Relaxed structures from a DFT study of these cases:
- an O vacancy with added F near the interface of amorphous Al2O3 on amorphous InGaZnO4
- an O vacancy near the interface of amorphous Al2O3 on amorphous InGaZnO4

They can include metastable forms and reference structures, such as a clean host or a free molecule. Learned potentials proposed many of the starting structures, and made any amorphous part.

A periodic cell (Al52FGa20In20O157Zn20, charge +1), relaxed in r2SCAN:
270
Lattice="11 0 0 0 11 0 0 0 25.6374" pbc="T T T"
O 7.537 9.476 0.218
O 0.278 9.895 0.241
Ga 8.302 3.725 0.314
In 2.54 3.897 0.48
Zn 6.959 0.262 0.719
Zn 3.551 0.524 0.708
O 5.673 7.173 0.666
Ga 5.765 5.294 1.011
In 9.381 9.088 1.023
O 8.929 5.307 1.134
In 3.553 7.491 1.095
O 5.865 3.219 1.157
In 10.91 6.131 1.2
O 1.374 7.691 1.156
O 3.876 5.282 1.418
O 9.075 2.624 1.608
Zn 10.975 2.875 1.637
O 3.325 9.796 1.629
O 0.402 0.954 1.729
O 3.081 2.198 1.679
Zn 1.438 9.617 1.857
O 0.905 4.451 2.198
O 5.812 0.339 2.388
O 8.735 10.63 2.409
O 9.559 7.571 2.528
Ga 5.789 2.176 2.607
O 6.317 5.484 2.862
Ga 10.317 0.297 3.043
Zn 8.41 5.811 3.002
O 4.172 7.598 3.111
Zn 4.441 4.782 3.327
Ga 2.819 2.038 3.48
Zn 8.847 2.882 3.501
O 0.342 9.73 3.503
In 4.216 9.822 3.533
O 0.888 6.705 3.732
O 7.127 2.177 3.882
O 4.563 2.826 3.886
Ga 1.124 4.856 4.024
Ga 10.615 8.012 3.987
In 7.278 10.891 4.078
O 2.908 0.374 4.193
O 9.47 4.545 4.209
Zn 2.701 7.134 4.295
In 5.948 7.172 4.274
O 1.579 2.988 4.42
O 6.011 9.258 4.352
O 10.085 1.444 4.46
O 3.028 5.21 4.547
O 7.871 6.754 4.98
Zn 1.54 10.252 5.034
O 2.861 8.852 5.119
O 8.663 10.021 5.41
Ga 5.732 2.502 5.487
Zn 0.045 2.929 5.723
O 6.413 0.824 5.846
O 10.523 8.101 5.799
O 6.355 4.195 5.894
In 8.377 4.811 5.985
O 0.764 4.888 5.968
O 4.928 6.837 6.089
In 2.736 4.027 6.341
In 9.652 0.538 6.382
In 8.52 8.164 6.504
O 4.109 2.353 6.56
O 0.7 10.752 6.709
O 9.361 2.768 6.79
Zn 0.222 6.544 6.753
In 3.788 8.308 6.929
Zn 2.727 0.95 7.087
O 1.389 2.5 7.2
Zn 5.513 5.432 7.309
O 4.07 10.404 7.286
O 9.308 6.188 7.373
O 1.661 7.704 7.611
In 6.31 10.83 7.622
O 6.987 8.807 7.759
Ga 0.74 9.326 7.906
O 3.911 4.504 8.017
O 8.444 0.386 8.1
F 7.417 4.418 8.172
Ga 4.411 2.731 8.53
O 6.1 1.904 8.595
In 8.151 2.471 8.572
O 10.085 9.053 8.705
In 0.376 3.049 8.943
O 4.146 8.341 9.034
O 3.315 1.193 9.104
Zn 8.795 5.528 9.158
O 5.847 6.139 9.159
Ga 3.843 10.232 9.2
O 1.916 9.778 9.335
O 10.942 1.114 9.557
O 9.525 3.768 9.617
Zn 2.221 7.595 9.574
In 6.274 8.14 9.627
O 5.682 10.406 9.744
In 9.373 10.874 9.97
O 1.806 3.922 10.07
Zn 1.647 0.502 10.152
O 8.323 7.065 10.245
Ga 9.997 7.916 10.222
Ga 4.688 5.298 10.302
O 4.592 3.425 10.358
O 0.463 6.867 10.368
Zn 6.106 1.26 10.519
O 8.085 1.478 10.57
O 3.197 6.419 10.761
Ga 2.979 2.988 11.244
O 9.775 9.382 11.362
In 1.262 5.325 11.647
O 2.203 1.401 11.707
In 9.202 2.785 11.794
O 3.388 9.373 11.809
Ga 4.239 7.529 11.949
O 5.909 8.508 11.924
O 5.465 5.945 11.96
Zn 7.539 6.28 11.989
O 5.225 1.236 12.207
O 10.975 3.669 12.254
O 8.154 4.528 12.372
Zn 4.996 10.341 12.398
O 2.901 4.228 12.566
O 10.143 1.04 12.781
Ga 0.965 1.261 13.054
O 8.314 7.758 13.222
Ga 9.815 8.95 13.165
Ga 2.308 9.111 13.32
Zn 4.408 4.938 13.43
O 0.567 8.268 13.422
O 3.297 7.354 13.492
Ga 5.95 2.043 13.663
O 7.813 2.174 13.72
O 0.612 5.609 13.658
Ga 6.701 8.449 13.756
O 1.561 10.746 13.906
O 5.911 3.847 13.988
Al 7.777 4.069 14.041
O 6.253 10.203 14.046
Al 0.082 3.988 14.057
O 1.022 2.517 14.339
Al 0.666 6.986 14.668
O 9.516 9.931 14.661
In 9.326 1.06 14.805
O 9.454 3.789 14.832
O 7.496 5.59 15.022
O 3.159 9.24 15.09
O 5.759 7.618 15.211
O 5.331 1.461 15.348
O 4.161 5.704 15.339
Al 3.684 7.516 15.32
O 10.235 7.241 15.642
Al 1.991 10.443 15.645
O 2.012 6.786 15.74
Al 6.188 10.937 15.657
O 3.095 3.411 15.837
Al 5.86 5.695 15.825
Al 1.436 2.525 16.087
O 0.684 4.268 16.091
Al 2.479 5.057 16.083
Al 8.663 6.497 16.054
Al 9.866 8.977 16.149
O 7.824 0.322 16.214
O 2.281 1.004 16.309
Al 4.618 2.763 16.405
O 8.206 8.245 16.372
O 0.528 9.66 16.369
O 10.558 1.869 16.472
Al 9.845 3.574 16.664
O 5.776 4.098 16.757
O 5.55 9.758 16.79
Al 6.533 8.226 16.931
O 8.097 2.8 17.238
O 8.942 5.139 17.189
O 3.986 7.67 17.296
O 6.665 6.395 17.36
Al 7.301 4.31 17.62
O 2.767 10.173 17.708
Al 7.909 1.147 17.776
O 4.326 1.939 17.924
O 2.542 5.217 17.857
Al 4.223 9.313 17.858
Al 2.664 1.062 18.146
O 1.559 2.579 18.065
Al 1.03 9.591 18.078
Al 2.754 6.882 18.334
O 10.335 3.51 18.499
O 10.185 9.093 18.495
Al 10.901 1.786 18.642
Al 1.17 4.308 18.633
O 1.392 7.955 18.572
O 6.5 0.53 18.655
O 6.75 8.503 18.716
O 0.885 0.202 18.836
O 9.337 0.804 18.751
O 0.131 5.75 18.88
Al 7.213 6.787 19.143
Al 9.471 5.047 19.206
O 7.476 4.74 19.327
O 8.954 6.837 19.323
Al 10.708 7.437 19.26
Al 5.137 1.518 19.473
O 4.567 9.348 19.647
Al 9.49 10.287 19.642
Al 6.396 9.97 19.797
O 3.358 0.903 19.89
O 3.469 6.743 19.95
O 1.882 4.244 20.346
O 5.962 6.391 20.352
O 0.453 1.91 20.455
O 6 2.804 20.462
O 8.009 10.163 20.515
Al 0.982 0.195 20.721
Al 4.853 7.765 20.749
Al 6.165 4.624 20.779
O 5.583 0.355 20.888
O 9.78 4.709 20.938
O 2.088 9.763 20.86
Al 3.774 10.489 20.949
O 0.114 7.482 20.994
Al 2.956 5.475 21.058
O 10.461 10.343 21.073
Al 1.302 3.001 21.479
O 6.208 8.775 21.478
O 4.385 4.577 21.642
Al 6.6 1.658 21.827
Al 0.059 5.786 21.805
Al 1.674 8.169 21.77
O 3.616 8.219 22.022
Al 7.6 9.614 22.144
O 1.826 6.274 22.158
O 8.271 2.334 22.258
O 7.203 4.85 22.292
Al 8.886 4.183 22.385
O 1.002 0.458 22.545
O 2.692 2.456 22.513
O 0.433 3.972 22.643
O 3.876 10.932 22.765
Al 4.144 3.374 22.922
Al 10.618 10.225 22.868
O 6.991 0.096 23.025
O 9.069 9.073 23.001
O 5.608 2.396 23.138
O 9.79 5.934 23.093
Al 2.474 0.848 23.314
O 0.774 8.841 23.284
O 5.029 6.419 23.643
Al 4.134 7.882 23.647
Al 6.593 5.756 23.688
Al 9.278 7.454 23.765
Al 5.351 10.813 23.758
Al 8.706 1.706 23.875
O 10.007 0.524 24.198
O 9.32 3.531 24.22
O 7.577 7.164 24.201
Al 0.099 3.942 24.335
O 5.331 9.108 24.265
O 4.061 3.484 24.698
O 2.819 7.998 24.791
O 2.161 0.531 24.981
Al 5.708 2.613 25.021
Al 1.034 8.366 25.021
O 6.717 4.609 25.079
O 5.193 0.796 25.249
O 7.503 1.943 25.182
O 0.987 5.152 25.241
O 10.258 7.644 25.24
Al 6.535 8.21 25.201
O 0.61 2.581 25.348
Al 0.448 0.732 25.498

A periodic cell (Al52FGa20In20O157Zn20, charge +3), relaxed in r2SCAN:
270
Lattice="11 0 0 0 11 0 0 0 25.6374" pbc="T T T"
O 7.565 9.481 0.241
O 0.272 9.915 0.245
Ga 8.287 3.745 0.271
In 2.576 3.954 0.498
Zn 6.929 0.247 0.707
Zn 3.539 0.553 0.683
O 5.706 7.179 0.678
Ga 5.678 5.287 1.09
O 8.969 5.311 1.085
In 3.567 7.514 1.083
O 1.385 7.721 1.148
In 9.406 9.095 1.058
O 5.845 3.24 1.184
In 10.953 6.145 1.164
O 3.828 5.39 1.336
O 9.092 2.721 1.62
Zn 0.01 2.889 1.639
O 3.328 9.829 1.604
O 0.393 0.968 1.744
O 3.092 2.216 1.665
Zn 1.453 9.642 1.853
O 0.913 4.481 2.199
O 5.821 0.321 2.386
O 9.628 7.538 2.54
O 8.77 10.634 2.454
Ga 5.778 2.153 2.597
O 6.379 5.552 2.897
Zn 8.435 5.821 2.925
Ga 10.352 0.304 3.091
O 4.274 7.713 3.09
Ga 2.842 2.051 3.458
Zn 8.845 2.872 3.516
O 0.371 9.728 3.51
In 4.247 9.906 3.493
O 1.033 6.724 3.755
O 7.131 2.148 3.87
O 4.594 2.736 3.934
Zn 4.971 4.731 4.017
Ga 1.309 4.878 3.99
Ga 10.705 7.984 3.991
In 7.352 10.941 4.125
O 2.906 0.395 4.193
O 9.333 4.563 4.234
In 6.027 7.368 4.243
Zn 2.863 7.126 4.279
O 1.625 3.017 4.394
O 10.089 1.48 4.491
O 5.992 9.42 4.482
O 3.181 5.197 4.601
O 7.896 6.921 4.999
Zn 1.576 10.232 5.029
O 2.909 8.855 5.107
O 8.748 10.053 5.447
Ga 5.726 2.434 5.526
Zn 0.082 2.94 5.67
O 6.186 4.275 5.672
O 10.587 8.086 5.803
O 0.794 4.88 5.921
In 8.239 5.02 5.91
O 6.605 0.906 5.968
O 4.989 6.876 6.049
In 2.741 4.014 6.384
In 9.736 0.53 6.47
O 4.142 2.335 6.608
In 8.615 8.244 6.586
Zn 0.238 6.506 6.734
O 0.778 10.731 6.73
In 3.818 8.322 6.912
O 9.648 2.624 7.04
Zn 2.724 0.92 7.106
O 1.453 2.49 7.183
Zn 5.461 5.491 7.308
O 4.107 10.396 7.319
O 9.292 6.196 7.378
O 1.704 7.659 7.598
In 6.314 10.792 7.654
O 6.986 8.775 7.775
F 7.419 4.322 7.875
Ga 0.773 9.271 7.884
O 8.425 0.318 8.146
O 3.933 4.508 8.053
O 6.09 1.886 8.649
In 8.126 2.409 8.585
Ga 4.402 2.696 8.552
O 10.088 8.995 8.635
In 0.229 3.024 8.811
O 4.166 8.286 9.029
O 3.313 1.16 9.126
Zn 8.658 5.498 9.114
O 5.943 6.057 9.168
Ga 3.84 10.193 9.236
O 1.922 9.742 9.336
Zn 2.237 7.561 9.549
O 10.905 1.103 9.553
In 6.291 8.109 9.636
O 9.391 3.768 9.656
O 5.672 10.359 9.781
In 9.359 10.847 9.99
Zn 1.616 0.5 10.104
O 1.649 3.861 10.055
O 8.31 7.051 10.239
Ga 9.992 7.88 10.169
Ga 4.685 5.262 10.263
O 0.475 6.862 10.339
O 4.531 3.402 10.367
Zn 6.084 1.213 10.542
O 8.056 1.425 10.603
O 3.2 6.38 10.738
Ga 2.893 2.969 11.184
O 9.784 9.337 11.328
In 1.22 5.327 11.609
O 2.166 1.378 11.688
In 9.145 2.758 11.783
O 3.402 9.346 11.792
O 5.447 5.894 11.948
Ga 4.234 7.498 11.938
O 5.917 8.447 11.936
Zn 7.519 6.288 11.988
O 5.209 1.202 12.222
O 10.855 3.747 12.292
O 8.142 4.542 12.39
Zn 5.007 10.303 12.401
O 2.859 4.216 12.527
O 10.147 1.055 12.771
Ga 0.97 1.217 13.057
Ga 9.815 8.916 13.131
O 8.314 7.732 13.223
Ga 2.314 9.101 13.303
Zn 4.38 4.907 13.405
O 0.572 8.261 13.397
O 3.291 7.333 13.48
O 0.641 5.609 13.641
Ga 5.947 2.021 13.653
O 7.813 2.181 13.714
Ga 6.709 8.432 13.772
O 1.559 10.723 13.912
O 5.901 3.836 13.953
O 6.262 10.187 14.046
Al 0.07 4.017 14.109
Al 7.765 4.066 14.065
O 1.026 2.53 14.294
Al 0.678 6.992 14.648
O 9.504 9.918 14.614
In 9.312 1.039 14.788
O 9.433 3.821 14.847
O 7.474 5.585 15.031
O 3.166 9.23 15.072
O 5.754 7.61 15.22
O 5.339 1.459 15.344
O 4.153 5.692 15.315
Al 3.686 7.511 15.308
O 10.235 7.233 15.608
O 2.012 6.787 15.734
Al 1.997 10.422 15.655
Al 6.189 10.929 15.656
O 3.09 3.406 15.818
Al 5.843 5.71 15.835
O 0.681 4.272 16.041
Al 8.669 6.487 16.034
Al 1.432 2.524 16.064
Al 2.477 5.056 16.067
Al 9.858 8.97 16.096
O 7.828 0.32 16.21
O 2.268 1.001 16.291
O 10.549 1.882 16.417
Al 4.614 2.759 16.395
O 8.209 8.233 16.361
O 0.508 9.652 16.361
Al 9.815 3.569 16.665
O 5.769 4.099 16.744
O 5.553 9.754 16.793
Al 6.538 8.225 16.939
O 8.092 2.813 17.238
O 8.944 5.153 17.2
O 3.984 7.665 17.285
O 6.653 6.391 17.377
Al 7.288 4.327 17.62
O 2.752 10.162 17.675
Al 7.908 1.153 17.77
O 2.519 5.216 17.843
Al 4.216 9.311 17.849
O 4.315 1.935 17.911
O 1.548 2.579 18.047
Al 2.656 1.058 18.131
Al 1.011 9.587 18.072
Al 2.753 6.881 18.32
O 10.336 3.513 18.488
O 10.188 9.093 18.521
O 6.5 0.542 18.649
Al 1.181 4.293 18.644
O 1.382 7.946 18.563
O 9.345 0.811 18.738
Al 10.907 1.788 18.663
O 6.767 8.507 18.72
O 0.892 0.204 18.829
O 0.134 5.737 18.935
Al 9.452 5.033 19.222
Al 7.211 6.79 19.151
Al 10.703 7.445 19.248
O 7.479 4.747 19.333
O 8.961 6.834 19.343
Al 5.13 1.529 19.461
O 4.566 9.354 19.636
Al 9.486 10.297 19.643
Al 6.397 9.98 19.793
O 3.349 0.906 19.876
O 3.476 6.741 19.933
O 1.898 4.232 20.342
O 5.961 6.399 20.36
O 0.454 1.915 20.453
O 5.982 2.819 20.456
O 8.007 10.185 20.519
Al 0.993 0.193 20.716
Al 4.853 7.776 20.744
Al 6.157 4.632 20.794
O 5.576 0.365 20.88
O 2.103 9.764 20.855
Al 3.786 10.508 20.942
O 9.761 4.694 20.953
Al 2.966 5.473 21.038
O 0.124 7.47 20.992
O 10.473 10.33 21.065
Al 1.316 2.992 21.486
O 6.202 8.793 21.471
O 4.381 4.591 21.658
Al 6.589 1.668 21.818
Al 0.045 5.75 21.831
Al 1.696 8.201 21.787
O 3.619 8.204 22.024
O 1.809 6.295 22.11
Al 7.598 9.624 22.147
O 8.257 2.335 22.244
O 7.184 4.857 22.308
Al 8.849 4.164 22.395
O 1.005 0.465 22.531
O 2.703 2.448 22.506
O 0.463 3.993 22.638
O 3.881 10.927 22.765
Al 4.145 3.372 22.93
Al 10.611 10.239 22.869
O 7.003 0.114 23.028
O 9.068 9.076 22.991
O 5.612 2.399 23.138
O 9.785 5.949 23.091
Al 2.476 0.845 23.312
O 0.771 8.854 23.274
Al 6.587 5.758 23.72
O 5.025 6.434 23.652
Al 4.152 7.914 23.657
Al 9.277 7.466 23.774
Al 5.358 10.832 23.761
Al 8.676 1.682 23.86
O 9.997 0.523 24.18
O 9.313 3.535 24.19
O 7.582 7.165 24.21
Al 0.099 3.929 24.332
O 5.364 9.124 24.267
O 4.059 3.479 24.697
O 2.824 8.046 24.774
O 2.144 0.533 24.972
Al 5.709 2.645 25.032
Al 1.042 8.399 25.021
O 6.694 4.604 25.101
O 7.509 1.959 25.199
O 0.994 5.147 25.218
O 10.266 7.663 25.24
Al 6.559 8.219 25.218
O 5.201 0.814 25.251
O 0.579 2.575 25.349
Al 0.436 0.743 25.5

A periodic cell (Al52FGa20In20O157Zn20, net moment 1 μB), relaxed in r2SCAN:
270
Lattice="11 0 0 0 11 0 0 0 25.6374" pbc="T T T"
O 7.569 9.49 0.217
O 0.282 9.923 0.233
Ga 8.295 3.76 0.297
In 2.566 3.955 0.491
Zn 6.957 0.268 0.696
Zn 3.547 0.559 0.681
O 5.72 7.187 0.676
In 9.409 9.099 1.046
Ga 5.682 5.295 1.081
O 8.964 5.34 1.072
In 3.575 7.521 1.072
O 1.387 7.725 1.131
O 5.843 3.239 1.172
In 10.947 6.15 1.166
O 3.829 5.397 1.3
O 9.072 2.669 1.595
Zn 10.978 2.898 1.636
O 3.333 9.832 1.588
O 0.403 0.975 1.736
O 3.098 2.222 1.654
Zn 1.456 9.641 1.848
O 0.925 4.476 2.179
O 5.83 0.326 2.362
O 8.778 10.628 2.44
O 9.631 7.553 2.531
Ga 5.785 2.156 2.591
O 6.375 5.536 2.885
Zn 8.44 5.825 2.922
Ga 10.357 0.308 3.08
O 4.268 7.713 3.078
Ga 2.839 2.055 3.449
Zn 8.849 2.876 3.493
O 0.379 9.731 3.503
In 4.245 9.898 3.487
O 1.033 6.725 3.72
O 7.135 2.149 3.864
O 4.594 2.73 3.924
Zn 4.981 4.726 4.035
Ga 1.304 4.88 3.978
Ga 10.71 7.985 3.985
In 7.36 10.943 4.117
O 2.899 0.389 4.164
O 9.364 4.564 4.212
In 6.027 7.356 4.234
Zn 2.861 7.125 4.282
O 1.617 3.017 4.38
O 6.006 9.41 4.445
O 10.089 1.478 4.479
O 3.18 5.194 4.588
O 7.901 6.899 4.982
Zn 1.58 10.232 5.036
O 2.918 8.859 5.11
O 8.75 10.056 5.443
Ga 5.718 2.428 5.528
Zn 0.068 2.955 5.659
O 6.192 4.263 5.669
O 10.591 8.083 5.794
O 6.578 0.886 5.95
O 0.795 4.894 5.905
In 8.268 4.991 5.907
O 4.994 6.875 6.046
In 2.736 4.023 6.381
In 9.738 0.538 6.472
O 4.129 2.335 6.599
In 8.607 8.237 6.57
O 0.785 10.734 6.737
Zn 0.24 6.512 6.752
In 3.825 8.325 6.92
O 9.61 2.655 7.006
Zn 2.712 0.926 7.109
O 1.434 2.499 7.168
Zn 5.478 5.499 7.318
O 4.108 10.408 7.32
O 9.297 6.205 7.376
O 1.706 7.664 7.61
In 6.317 10.804 7.668
O 6.987 8.786 7.775
F 7.406 4.344 7.889
Ga 0.778 9.28 7.905
O 3.94 4.513 8.035
O 8.425 0.334 8.153
O 6.088 1.901 8.638
In 8.129 2.429 8.586
Ga 4.397 2.712 8.55
O 10.097 9.006 8.662
In 0.241 3.051 8.817
O 4.182 8.304 9.032
O 3.305 1.18 9.119
Zn 8.655 5.522 9.113
O 5.948 6.063 9.181
Ga 3.843 10.203 9.237
O 1.929 9.757 9.35
O 10.896 1.125 9.555
O 9.401 3.794 9.647
Zn 2.244 7.554 9.561
In 6.299 8.119 9.645
O 5.663 10.392 9.805
O 1.694 3.883 10.018
In 9.351 10.863 10.013
Zn 1.611 0.522 10.1
Ga 10.002 7.889 10.195
Ga 4.708 5.272 10.302
O 8.316 7.063 10.258
O 4.546 3.407 10.371
O 0.482 6.865 10.373
Zn 6.083 1.256 10.552
O 8.056 1.462 10.609
O 3.22 6.389 10.745
Ga 2.893 2.983 11.19
O 9.799 9.347 11.357
In 1.213 5.297 11.619
O 2.171 1.383 11.691
In 9.181 2.796 11.775
O 3.396 9.345 11.806
O 5.462 5.914 11.97
Zn 7.542 6.27 12
Ga 4.237 7.498 11.951
O 5.911 8.474 11.955
O 5.205 1.215 12.238
O 10.952 3.652 12.267
O 8.135 4.519 12.399
Zn 5.013 10.314 12.378
O 2.855 4.213 12.534
O 10.12 1.031 12.782
Ga 0.945 1.25 13.041
O 8.318 7.739 13.242
Ga 9.816 8.931 13.161
Ga 2.307 9.1 13.309
Zn 4.371 4.896 13.411
O 0.569 8.259 13.431
O 3.288 7.337 13.493
Ga 5.932 2.028 13.68
O 0.597 5.596 13.656
O 7.792 2.167 13.752
Ga 6.701 8.433 13.768
O 1.555 10.737 13.895
O 5.883 3.834 14.007
Al 0.069 3.976 14.059
Al 7.76 4.049 14.058
O 6.263 10.188 14.057
O 1 2.497 14.343
Al 0.663 6.972 14.664
O 9.512 9.918 14.657
In 9.319 1.049 14.801
O 9.445 3.783 14.845
O 7.483 5.572 15.035
O 3.151 9.229 15.089
O 5.751 7.6 15.22
O 4.146 5.688 15.335
Al 3.674 7.503 15.315
O 5.325 1.444 15.369
O 10.234 7.23 15.644
Al 1.979 10.434 15.63
O 2.004 6.774 15.743
Al 6.192 10.923 15.663
O 3.087 3.396 15.832
Al 5.843 5.68 15.823
Al 8.662 6.485 16.047
Al 1.426 2.514 16.086
O 0.68 4.259 16.094
Al 2.473 5.046 16.082
Al 9.86 8.966 16.144
O 7.827 0.311 16.223
O 2.269 0.99 16.309
Al 4.61 2.753 16.41
O 8.199 8.229 16.371
O 0.521 9.653 16.366
O 10.549 1.863 16.485
Al 9.834 3.567 16.668
O 5.761 4.09 16.769
O 5.548 9.744 16.791
Al 6.525 8.208 16.931
O 8.085 2.801 17.244
O 8.937 5.137 17.193
O 3.979 7.661 17.293
O 6.651 6.379 17.369
Al 7.29 4.315 17.624
O 2.763 10.166 17.713
Al 7.901 1.146 17.778
O 4.311 1.933 17.93
O 2.539 5.209 17.855
Al 4.217 9.305 17.854
Al 2.654 1.052 18.146
O 1.555 2.575 18.062
Al 1.027 9.586 18.074
Al 2.748 6.875 18.331
O 10.329 3.508 18.5
O 10.181 9.09 18.493
Al 10.893 1.783 18.63
Al 1.164 4.304 18.628
O 1.386 7.949 18.564
O 6.491 0.527 18.651
O 6.749 8.495 18.714
O 0.878 0.2 18.827
O 9.329 0.804 18.752
O 0.126 5.747 18.873
Al 7.211 6.781 19.145
Al 9.467 5.045 19.207
O 7.476 4.739 19.333
O 8.951 6.835 19.324
Al 10.704 7.434 19.257
Al 5.127 1.512 19.475
O 4.565 9.344 19.64
Al 9.486 10.286 19.638
Al 6.391 9.965 19.794
O 3.347 0.893 19.894
O 3.467 6.742 19.947
O 1.877 4.247 20.339
O 5.957 6.388 20.35
O 0.45 1.914 20.443
O 5.994 2.803 20.455
O 8.005 10.163 20.509
Al 0.981 0.199 20.712
Al 4.853 7.763 20.746
Al 6.159 4.624 20.787
O 2.077 9.76 20.846
O 5.577 0.351 20.883
O 9.778 4.712 20.939
O 0.113 7.481 20.988
Al 3.766 10.474 20.952
Al 2.952 5.476 21.055
O 10.457 10.351 21.066
Al 1.298 3.002 21.471
O 6.209 8.775 21.467
O 4.381 4.575 21.634
Al 6.599 1.66 21.822
Al 0.06 5.789 21.808
Al 1.669 8.176 21.767
O 3.62 8.245 22.009
Al 7.596 9.617 22.14
O 8.267 2.341 22.246
O 1.829 6.285 22.153
O 7.193 4.859 22.299
Al 8.875 4.196 22.385
O 1.002 0.468 22.529
O 2.693 2.458 22.492
O 0.442 3.981 22.635
O 3.873 10.934 22.765
Al 4.142 3.372 22.915
Al 10.612 10.241 22.863
O 6.99 0.103 23.012
O 9.066 9.081 22.991
O 5.611 2.402 23.126
O 9.791 5.947 23.086
Al 2.471 0.858 23.304
O 0.77 8.858 23.27
O 5.028 6.441 23.614
Al 4.148 7.911 23.636
Al 6.583 5.761 23.708
Al 9.281 7.466 23.764
Al 5.353 10.83 23.754
Al 8.705 1.725 23.868
O 10.002 0.537 24.18
O 9.314 3.547 24.196
O 7.582 7.169 24.194
Al 0.099 3.947 24.329
O 5.36 9.123 24.259
O 4.055 3.478 24.683
O 2.829 8.053 24.765
O 2.149 0.553 24.966
Al 5.712 2.65 25.019
Al 1.045 8.402 25.011
O 6.691 4.606 25.089
O 5.199 0.818 25.236
O 7.502 1.96 25.175
O 0.991 5.163 25.211
O 10.269 7.672 25.228
Al 6.561 8.222 25.208
O 0.582 2.589 25.345
Al 0.442 0.754 25.501
